Relaxed surfaces of MgGeO3 (Cmcm)

Miller indices refer to the conventional cell with roughly a = 2.8 Å, b = 9.3 Å, c = 6.9 Å. A slab's termination, or an adsorbate's site, needn't be the most stable one. Unless it was free, the lattice is the bulk crystal's, which may come from another functional.

A (001) slab (8 Ge, 8 Mg and 24 O atoms), relaxed in r2SCAN:
40
Lattice="4.8772 0 0 -1.6183 5.3808 0 0 0 28.1816" pbc="T T F"
O 1.712 5.369 6.533
Ge 2.791 5 7.767
O -0.58 4.061 7.893
Mg 2.119 0.511 8.018
O 0.358 1.302 8.05
Ge -0.499 2.585 8.902
O 2.764 2.065 9.111
O 1.79 4.759 9.145
O 0.221 2.839 10.542
O 1.082 0.16 10.707
Mg 1.968 1.885 10.862
Mg 1.166 4.601 10.895
O 3.593 0.939 11.923
O 2.793 3.584 11.903
Ge -1.302 5.314 12.282
Ge -0.546 2.602 12.392
O 1.043 1.681 12.801
O 0.265 4.25 12.8
Mg 1.799 3.311 14.042
O 2.798 5.077 14.048
Mg 2.608 0.62 14.139
O 3.607 2.387 14.133
O 1.074 1.559 15.381
O 0.233 4.371 15.38
Ge -1.355 5.292 15.789
Ge -0.493 2.624 15.9
O 3.602 0.893 16.279
O 2.784 3.629 16.259
Mg 1.975 1.911 17.287
Mg 1.159 4.576 17.319
O 0.272 2.85 17.474
O 1.031 0.149 17.64
O 2.599 2.068 19.036
O 1.955 4.756 19.071
Ge -1.308 5.275 19.28
O -0.451 3.992 20.132
Mg 1.31 3.201 20.164
O 0.229 1.37 20.288
Ge 3.601 2.31 20.414
O 2.521 2.679 21.648

A (001) slab with F added as an adsorbate (1 F, 16 Ge, 16 Mg and 48 O atoms, net moment 1 μB), relaxed in r2SCAN with the first 64 atoms held:
81
Lattice="3.2589 5.3808 0 -6.4956 5.3808 0 0 0 28.1816" pbc="T T F"
O -3.165 5.369 5.283
O 1.712 5.369 5.283
Ge -2.086 5 6.517
Ge 2.791 5 6.517
O -0.58 4.061 6.643
O -2.198 9.442 6.643
O 0.358 1.302 6.8
Mg -4.376 5.892 6.768
Mg 0.501 5.892 6.768
O -1.26 6.683 6.8
Ge -0.499 2.585 7.652
Ge -2.117 7.965 7.652
O -2.113 2.065 7.861
O -3.087 4.759 7.895
O 1.79 4.759 7.895
O -3.731 7.446 7.861
O 0.221 2.839 9.292
O -1.397 8.22 9.292
O -5.414 5.541 9.457
O -0.537 5.541 9.457
Mg -3.711 4.601 9.645
Mg 1.166 4.601 9.645
Mg -4.528 7.266 9.612
Mg 0.35 7.266 9.612
O -2.084 3.584 10.653
O -2.903 6.319 10.673
O 1.975 6.319 10.673
O -3.703 8.965 10.653
Ge -6.179 5.314 11.032
Ge -1.302 5.314 11.032
Ge -0.546 2.602 11.142
Ge -2.165 7.983 11.142
O -4.613 4.25 11.55
O 0.265 4.25 11.55
O -5.453 7.061 11.551
O -0.576 7.061 11.551
Mg -3.079 3.311 12.792
Mg 1.799 3.311 12.792
O -2.079 5.077 12.798
O 2.798 5.077 12.798
O -1.27 2.387 12.883
Mg -3.888 6.001 12.889
Mg 0.99 6.001 12.889
O -2.888 7.768 12.883
O -4.644 4.371 14.13
O 0.233 4.371 14.13
O -5.422 6.94 14.131
O -0.545 6.94 14.131
Ge -6.233 5.292 14.539
Ge -1.355 5.292 14.539
Ge -0.493 2.624 14.65
Ge -2.111 8.004 14.65
O -2.093 3.629 15.009
O -2.893 6.274 15.029
O 1.984 6.274 15.029
O -3.712 9.01 15.009
Mg -4.52 7.292 16.037
Mg 0.357 7.292 16.037
Mg -3.718 4.576 16.069
Mg 1.159 4.576 16.069
O 0.272 2.85 16.224
O -1.346 8.231 16.224
O -5.465 5.529 16.39
O -0.588 5.529 16.39
O -3.695 7.129 17.668
O -2.88 4.597 17.782
O 2.026 4.682 17.836
O -2.293 1.938 17.866
Ge -6.121 5.284 18.009
Ge -1.366 5.325 18.043
Mg -3.608 3.102 18.801
O -0.482 4.028 18.938
O -2.07 9.347 18.874
O 0.393 1.379 18.974
Ge -1.151 2.169 19.132
O -1.488 6.764 19.127
Ge -3.076 7.766 19.08
Mg 1.324 4.257 19.672
F 1.48 6.076 20.24
O -2.129 3.115 20.33
O -4.048 8.241 20.381

A (001) slab with F added as an adsorbate (1 F, 16 Ge, 16 Mg and 48 O atoms, net moment 1 μB), relaxed in r2SCAN with the first 64 atoms held:
81
Lattice="3.2589 5.3808 0 -6.4956 5.3808 0 0 0 28.1816" pbc="T T F"
O -3.165 5.369 5.283
O 1.712 5.369 5.283
Ge -2.086 5 6.517
Ge 2.791 5 6.517
O -0.58 4.061 6.643
O -2.198 9.442 6.643
O 0.358 1.302 6.8
Mg -4.376 5.892 6.768
Mg 0.501 5.892 6.768
O -1.26 6.683 6.8
Ge -0.499 2.585 7.652
Ge -2.117 7.965 7.652
O -2.113 2.065 7.861
O -3.087 4.759 7.895
O 1.79 4.759 7.895
O -3.731 7.446 7.861
O 0.221 2.839 9.292
O -1.397 8.22 9.292
O -5.414 5.541 9.457
O -0.537 5.541 9.457
Mg -3.711 4.601 9.645
Mg 1.166 4.601 9.645
Mg -4.528 7.266 9.612
Mg 0.35 7.266 9.612
O -2.084 3.584 10.653
O -2.903 6.319 10.673
O 1.975 6.319 10.673
O -3.703 8.965 10.653
Ge -6.179 5.314 11.032
Ge -1.302 5.314 11.032
Ge -0.546 2.602 11.142
Ge -2.165 7.983 11.142
O -4.613 4.25 11.55
O 0.265 4.25 11.55
O -5.453 7.061 11.551
O -0.576 7.061 11.551
Mg -3.079 3.311 12.792
Mg 1.799 3.311 12.792
O -2.079 5.077 12.798
O 2.798 5.077 12.798
O -1.27 2.387 12.883
Mg -3.888 6.001 12.889
Mg 0.99 6.001 12.889
O -2.888 7.768 12.883
O -4.644 4.371 14.13
O 0.233 4.371 14.13
O -5.422 6.94 14.131
O -0.545 6.94 14.131
Ge -6.233 5.292 14.539
Ge -1.355 5.292 14.539
Ge -0.493 2.624 14.65
Ge -2.111 8.004 14.65
O -2.093 3.629 15.009
O -2.893 6.274 15.029
O 1.984 6.274 15.029
O -3.712 9.01 15.009
Mg -4.52 7.292 16.037
Mg 0.357 7.292 16.037
Mg -3.718 4.576 16.069
Mg 1.159 4.576 16.069
O 0.272 2.85 16.224
O -1.346 8.231 16.224
O -5.465 5.529 16.39
O -0.588 5.529 16.39
O 1.965 4.749 17.833
O -2.926 4.82 17.778
O -3.948 7.486 17.81
O 0.853 7.285 17.89
Ge -6.148 5.226 18.011
Ge -1.312 5.347 18.052
Mg -3.471 3.296 18.853
O -0.552 4.076 18.933
O -2.026 9.37 18.898
O 0.205 1.318 19.014
Mg 1.155 3.204 19.025
O -1.424 6.816 19.095
Ge -2.938 7.745 19.177
Ge -1.513 1.581 19.327
O -2.002 3.01 20.268
F 1.257 5.671 20.351
O -4.012 8.086 20.424

A (001) slab (16 Ge, 16 Mg and 48 O atoms), relaxed in r2SCAN with the first 64 atoms held:
80
Lattice="3.2589 5.3808 0 -6.4956 5.3808 0 0 0 28.1816" pbc="T T F"
O -3.165 5.369 5.283
O 1.712 5.369 5.283
Ge -2.086 5 6.517
Ge 2.791 5 6.517
O -0.58 4.061 6.643
O -2.198 9.442 6.643
O 0.358 1.302 6.8
Mg -4.376 5.892 6.768
Mg 0.501 5.892 6.768
O -1.26 6.683 6.8
Ge -0.499 2.585 7.652
Ge -2.117 7.965 7.652
O -2.113 2.065 7.861
O -3.087 4.759 7.895
O 1.79 4.759 7.895
O -3.731 7.446 7.861
O 0.221 2.839 9.292
O -1.397 8.22 9.292
O -5.414 5.541 9.457
O -0.537 5.541 9.457
Mg -3.711 4.601 9.645
Mg 1.166 4.601 9.645
Mg -4.528 7.266 9.612
Mg 0.35 7.266 9.612
O -2.084 3.584 10.653
O -2.903 6.319 10.673
O 1.975 6.319 10.673
O -3.703 8.965 10.653
Ge -6.179 5.314 11.032
Ge -1.302 5.314 11.032
Ge -0.546 2.602 11.142
Ge -2.165 7.983 11.142
O -4.613 4.25 11.55
O 0.265 4.25 11.55
O -5.453 7.061 11.551
O -0.576 7.061 11.551
Mg -3.079 3.311 12.792
Mg 1.799 3.311 12.792
O -2.079 5.077 12.798
O 2.798 5.077 12.798
O -1.27 2.387 12.883
Mg -3.888 6.001 12.889
Mg 0.99 6.001 12.889
O -2.888 7.768 12.883
O -4.644 4.371 14.13
O 0.233 4.371 14.13
O -5.422 6.94 14.131
O -0.545 6.94 14.131
Ge -6.233 5.292 14.539
Ge -1.355 5.292 14.539
Ge -0.493 2.624 14.65
Ge -2.111 8.004 14.65
O -2.093 3.629 15.009
O -2.893 6.274 15.029
O 1.984 6.274 15.029
O -3.712 9.01 15.009
Mg -4.52 7.292 16.037
Mg 0.357 7.292 16.037
Mg -3.718 4.576 16.069
Mg 1.159 4.576 16.069
O 0.272 2.85 16.224
O -1.346 8.231 16.224
O -5.465 5.529 16.39
O -0.588 5.529 16.39
O -3.811 7.062 17.733
O -2.187 1.923 17.784
O -2.862 4.528 17.806
O 2.077 4.65 17.836
Ge -6.075 5.282 18.025
Ge -1.377 5.321 18.018
O -2.014 9.304 18.829
O -0.387 4.098 18.896
Ge -1.08 2.362 19.046
Mg -3.528 3.005 18.964
O -1.506 6.738 19.101
Ge -3.053 7.77 19.052
O 0.271 1.236 19.162
Mg 1.382 4.237 19.616
O -2.165 2.553 20.343
O -4 8.285 20.37

A (001) slab (16 Ge, 16 Mg and 48 O atoms), relaxed in HSE06+D4 with the first 64 atoms held:
80
Lattice="3.2589 5.3808 0 -6.4956 5.3808 0 0 0 28.1816" pbc="T T F"
O -3.165 5.369 5.283
O 1.712 5.369 5.283
Ge -2.086 5 6.517
Ge 2.791 5 6.517
O -0.58 4.061 6.643
O -2.198 9.442 6.643
O 0.358 1.302 6.8
Mg -4.376 5.892 6.768
Mg 0.501 5.892 6.768
O -1.26 6.683 6.8
Ge -0.499 2.585 7.652
Ge -2.117 7.965 7.652
O -2.113 2.065 7.861
O -3.087 4.759 7.895
O 1.79 4.759 7.895
O -3.731 7.446 7.861
O 0.221 2.839 9.292
O -1.397 8.22 9.292
O -5.414 5.541 9.457
O -0.537 5.541 9.457
Mg -3.711 4.601 9.645
Mg 1.166 4.601 9.645
Mg -4.528 7.266 9.612
Mg 0.35 7.266 9.612
O -2.084 3.584 10.653
O -2.903 6.319 10.673
O 1.975 6.319 10.673
O -3.703 8.965 10.653
Ge -6.179 5.314 11.032
Ge -1.302 5.314 11.032
Ge -0.546 2.602 11.142
Ge -2.165 7.983 11.142
O -4.613 4.25 11.55
O 0.265 4.25 11.55
O -5.453 7.061 11.551
O -0.576 7.061 11.551
Mg -3.079 3.311 12.792
Mg 1.799 3.311 12.792
O -2.079 5.077 12.798
O 2.798 5.077 12.798
O -1.27 2.387 12.883
Mg -3.888 6.001 12.889
Mg 0.99 6.001 12.889
O -2.888 7.768 12.883
O -4.644 4.371 14.13
O 0.233 4.371 14.13
O -5.422 6.94 14.131
O -0.545 6.94 14.131
Ge -6.233 5.292 14.539
Ge -1.355 5.292 14.539
Ge -0.493 2.624 14.65
Ge -2.111 8.004 14.65
O -2.093 3.629 15.009
O -2.893 6.274 15.029
O 1.984 6.274 15.029
O -3.712 9.01 15.009
Mg -4.52 7.292 16.037
Mg 0.357 7.292 16.037
Mg -3.718 4.576 16.069
Mg 1.159 4.576 16.069
O 0.272 2.85 16.224
O -1.346 8.231 16.224
O -5.465 5.529 16.39
O -0.588 5.529 16.39
O -2.273 2.072 17.769
O -2.916 4.753 17.808
O 1.961 4.753 17.808
O -3.891 7.453 17.769
Ge -6.184 5.272 18.017
Ge -1.307 5.272 18.017
Mg -3.562 3.2 18.887
Mg 1.315 3.2 18.887
O -0.445 3.988 18.854
O -2.063 9.369 18.854
O 0.226 1.37 19.01
O -1.392 6.751 19.01
Ge -1.269 2.315 19.135
Ge -2.887 7.696 19.135
O -2.352 2.683 20.362
O -3.97 8.064 20.362

A (001) slab with F added as an adsorbate (1 F, 16 Ge, 16 Mg and 48 O atoms, net moment 1 μB), relaxed in HSE06+D4 with the first 64 atoms held:
81
Lattice="3.2589 5.3808 0 -6.4956 5.3808 0 0 0 28.1816" pbc="T T F"
O -3.165 5.369 5.283
O 1.712 5.369 5.283
Ge -2.086 5 6.517
Ge 2.791 5 6.517
O -0.58 4.061 6.643
O -2.198 9.442 6.643
O 0.358 1.302 6.8
Mg -4.376 5.892 6.768
Mg 0.501 5.892 6.768
O -1.26 6.683 6.8
Ge -0.499 2.585 7.652
Ge -2.117 7.965 7.652
O -2.113 2.065 7.861
O -3.087 4.759 7.895
O 1.79 4.759 7.895
O -3.731 7.446 7.861
O 0.221 2.839 9.292
O -1.397 8.22 9.292
O -5.414 5.541 9.457
O -0.537 5.541 9.457
Mg -3.711 4.601 9.645
Mg 1.166 4.601 9.645
Mg -4.528 7.266 9.612
Mg 0.35 7.266 9.612
O -2.084 3.584 10.653
O -2.903 6.319 10.673
O 1.975 6.319 10.673
O -3.703 8.965 10.653
Ge -6.179 5.314 11.032
Ge -1.302 5.314 11.032
Ge -0.546 2.602 11.142
Ge -2.165 7.983 11.142
O -4.613 4.25 11.55
O 0.265 4.25 11.55
O -5.453 7.061 11.551
O -0.576 7.061 11.551
Mg -3.079 3.311 12.792
Mg 1.799 3.311 12.792
O -2.079 5.077 12.798
O 2.798 5.077 12.798
O -1.27 2.387 12.883
Mg -3.888 6.001 12.889
Mg 0.99 6.001 12.889
O -2.888 7.768 12.883
O -4.644 4.371 14.13
O 0.233 4.371 14.13
O -5.422 6.94 14.131
O -0.545 6.94 14.131
Ge -6.233 5.292 14.539
Ge -1.355 5.292 14.539
Ge -0.493 2.624 14.65
Ge -2.111 8.004 14.65
O -2.093 3.629 15.009
O -2.893 6.274 15.029
O 1.984 6.274 15.029
O -3.712 9.01 15.009
Mg -4.52 7.292 16.037
Mg 0.357 7.292 16.037
Mg -3.718 4.576 16.069
Mg 1.159 4.576 16.069
O 0.272 2.85 16.224
O -1.346 8.231 16.224
O -5.465 5.529 16.39
O -0.588 5.529 16.39
O -3.676 7.108 17.645
O -2.281 1.942 17.845
O -2.873 4.579 17.771
O 2.034 4.672 17.818
Ge -6.123 5.279 17.995
Ge -1.367 5.315 18.028
Mg -3.618 3.082 18.754
O -2.071 9.337 18.844
O 0.39 1.38 18.936
O -0.483 4.025 18.927
Ge -3.072 7.766 19.048
Ge -1.135 2.197 19.094
O -1.49 6.757 19.096
Mg 1.326 4.269 19.642
F 1.5 6.083 20.205
O -2.166 3.081 20.314
O -4.055 8.245 20.335
